Relaxed structures: Cmce Bi2TeO6(010) on Fd-3m Si(100)

1 cell of Bi2TeO6(010) on 2 of Si(100), with [001] along [001]; the film is strained by +1.3% and +1.1% in the plane and −0.9% along its normal. The learned potential PET-MAD placed the film on the substrate, for up to three pairs of terminations. DFT then relaxed up to 6 Å on each side of the interface, with the rest of the substrate held and the rest of the film rigid, and the same atoms of each slab alone.

The interface (12 Bi, 4 H, 36 O, 34 Si and 6 Te atoms), relaxed in r2SCAN+rVV10:
92
Lattice="3.8403 3.8403 0 -3.8403 3.8403 0 0 0 64" pbc="T T F"
H -1.918 5.5 7.524
H 1.923 5.5 7.524
H -1.926 3.691 8.674
H 1.915 3.691 8.674
Si -1.921 2.223 8.897
Si 1.92 2.223 8.897
Si -0.001 1.895 10.189
Si -0.001 5.736 10.189
Si 0 3.818 11.545
Si 0 7.658 11.545
Si -1.921 3.842 12.901
Si 1.92 3.842 12.901
Si -1.92 1.92 14.256
Si 1.92 1.92 14.256
Si 0 1.92 15.613
Si 0 5.76 15.613
Si 0 0 16.971
Si 0 3.84 16.971
Si -1.92 3.84 18.329
Si 1.92 3.84 18.329
Si -1.92 1.92 19.687
Si 1.92 1.92 19.687
Si 0 1.92 21.044
Si 0 5.76 21.044
Si 0 0 22.402
Si 0 3.84 22.402
Si -1.92 3.84 23.76
Si 1.92 3.84 23.76
Si -1.92 1.92 25.118
Si 1.92 1.92 25.118
Si 0.006 1.903 26.5
Si -0.004 5.776 26.453
Si -0.024 3.872 27.797
Si 0.029 7.643 27.87
Si 1.882 3.846 29.135
Si -1.869 3.796 29.257
Si 1.614 1.944 30.466
Si -1.579 1.837 30.567
O 0.041 1.712 31.019
O -1.389 6.165 31.817
O -0.286 3.886 32.793
Bi 0.635 5.788 32.876
Bi 0.892 2.43 33.657
O 2.101 4.223 34.085
O -0.769 2.459 35.441
O -3.232 4.008 35.489
Te -1.153 4.505 35.961
Te 2.662 4.47 35.987
O 2.109 2.63 36.241
O 0.829 4.941 36.429
O -0.769 0.878 37.791
O -1.413 4.234 37.791
Bi 0.787 2.5 38.794
Bi 0.885 6.438 38.785
O -1.091 2.552 40.059
O -3.006 4.465 40.068
O 0.833 4.476 40.07
O -1.081 6.391 40.064
Bi 2.704 4.42 41.337
Bi -1.042 4.52 41.339
O 1.157 2.785 42.333
O 0.513 6.153 42.333
O -1.082 2.555 43.669
O -3.023 4.465 43.751
Te 0.834 2.547 44.148
Te 0.84 6.388 44.146
O 0.862 4.466 44.543
O -1.083 6.373 44.609
O 0.507 2.314 45.962
O -2.689 2.798 45.962
Bi -1.133 4.42 46.966
Bi 2.805 4.518 46.957
O -1.086 2.545 48.239
O -3.011 4.472 48.23
O 0.839 4.471 48.235
O -1.087 6.396 48.242
Bi 0.878 2.6 49.51
Bi 0.783 6.34 49.508
O 2.433 4.233 50.504
O -0.763 4.705 50.504
O 0.816 0.926 51.854
O -1.395 2.571 51.898
Te -1.106 4.484 52.336
Te 2.731 4.498 52.337
O 0.802 4.194 52.845
O -0.807 6.423 52.791
O -0.779 1.096 54.152
O -1.573 4.191 54.15
Bi 0.75 2.162 55.398
Bi -2.613 2.646 55.39
O -0.881 2.803 56.465
O -3.252 4.269 56.471

The strained slab of Cmce Bi2TeO6(010) alone (12 Bi, 36 O and 6 Te atoms), relaxed in r2SCAN+rVV10:
54
Lattice="3.8403 3.8403 0 -3.8403 3.8403 0 0 0 38.4" pbc="T T F"
O 1.062 4.657 6.901
O -1.284 6.149 6.909
Bi 0.909 2.928 7.957
Bi 0.445 6.294 7.967
O 2.455 3.982 9.216
O -0.588 4.731 9.217
O -2.962 4.714 10.52
O -1.343 2.496 10.575
Te -1.055 4.436 11.019
Te 2.785 4.421 11.018
O 0.863 4.163 11.499
O -0.777 6.349 11.456
O -0.751 0.851 12.841
O -1.395 4.207 12.841
Bi 0.805 2.473 13.844
Bi 0.903 6.411 13.835
O -1.073 2.525 15.108
O -2.988 4.438 15.118
O 0.851 4.449 15.12
O -1.063 6.364 15.114
Bi 2.722 4.393 16.387
Bi -1.024 4.493 16.389
O 1.175 2.758 17.383
O 0.531 6.126 17.383
O -1.064 2.528 18.719
O -3.005 4.439 18.801
Te 0.852 2.52 19.197
Te 0.858 6.361 19.196
O 0.88 4.439 19.593
O -1.065 6.346 19.659
O 0.525 2.287 21.012
O -2.671 2.771 21.012
Bi -1.115 4.393 22.015
Bi 2.823 4.491 22.007
O -1.068 2.518 23.289
O -2.993 4.445 23.28
O 0.857 4.444 23.285
O -1.069 6.369 23.291
Bi 0.896 2.573 24.56
Bi 0.802 6.313 24.558
O 2.451 4.206 25.554
O -0.745 4.678 25.554
O 0.834 0.899 26.904
O -1.377 2.544 26.948
Te -1.087 4.457 27.386
Te 2.749 4.471 27.387
O -0.789 6.396 27.841
O 0.82 4.167 27.895
O -0.761 1.069 29.202
O -1.555 4.164 29.2
Bi 0.768 2.135 30.448
Bi -2.595 2.619 30.44
O -0.863 2.776 31.514
O -3.234 4.242 31.521
